Relaxed surfaces of Zr3GeO7 (P-1)

Miller indices refer to the conventional cell with roughly a = 20.6 Å, b = 5.1 Å, c = 5.3 Å, alpha = 90.0°, beta = 94.6°, gamma = 90.0°. A slab's termination, or an adsorbate's site, needn't be the most stable one. Unless it was free, the lattice is the bulk crystal's, which may come from another functional.

A (100) slab (4 Ge, 28 O and 12 Zr atoms), relaxed in r2SCAN:
44
Lattice="5.0899 0 0 0.0783 5.2393 0 0 0 32.59" pbc="T T F"
Ge 4.076 2.242 7.509
Ge 1.087 4.707 7.492
O 0.018 0.914 8.332
O 0.135 3.462 8.649
O 2.344 5.129 8.767
O 2.895 2.477 8.954
Zr 1.248 1.675 9.905
Zr 3.66 4.177 10.04
O 4.984 0.334 10.96
O 2.444 0.375 11.151
O 5.034 2.878 11.287
O 2.463 3.055 11.384
Zr 3.745 1.539 12.375
Zr 1.194 4.465 12.411
O 4.414 4.97 13.348
O 1.795 1.021 13.395
O 4.382 2.368 14.137
O 1.854 3.64 14.153
Zr 1.176 1.861 15.121
Zr 3.749 4.145 15.121
O 4.997 0.322 16.068
O 2.446 0.432 16.089
O 2.465 2.951 16.501
O 5.004 3.062 16.522
Zr 3.735 1.522 17.469
Zr 1.24 4.478 17.469
O 3.135 4.982 18.437
O 0.53 1.016 18.453
O 3.117 2.363 19.195
O 0.575 3.652 19.242
Zr 1.166 1.845 20.215
Zr 3.796 4.158 20.179
O 2.448 0.328 21.206
O 4.967 0.505 21.303
O 2.468 3.009 21.439
O 5.017 3.049 21.63
Zr 1.329 4.446 22.55
Zr 3.663 1.708 22.685
O 2.016 0.906 23.636
O 2.646 3.493 23.823
O 4.855 5.161 23.941
O 4.893 2.469 24.258
Ge 0.835 1.141 25.081
Ge 3.903 3.915 25.098
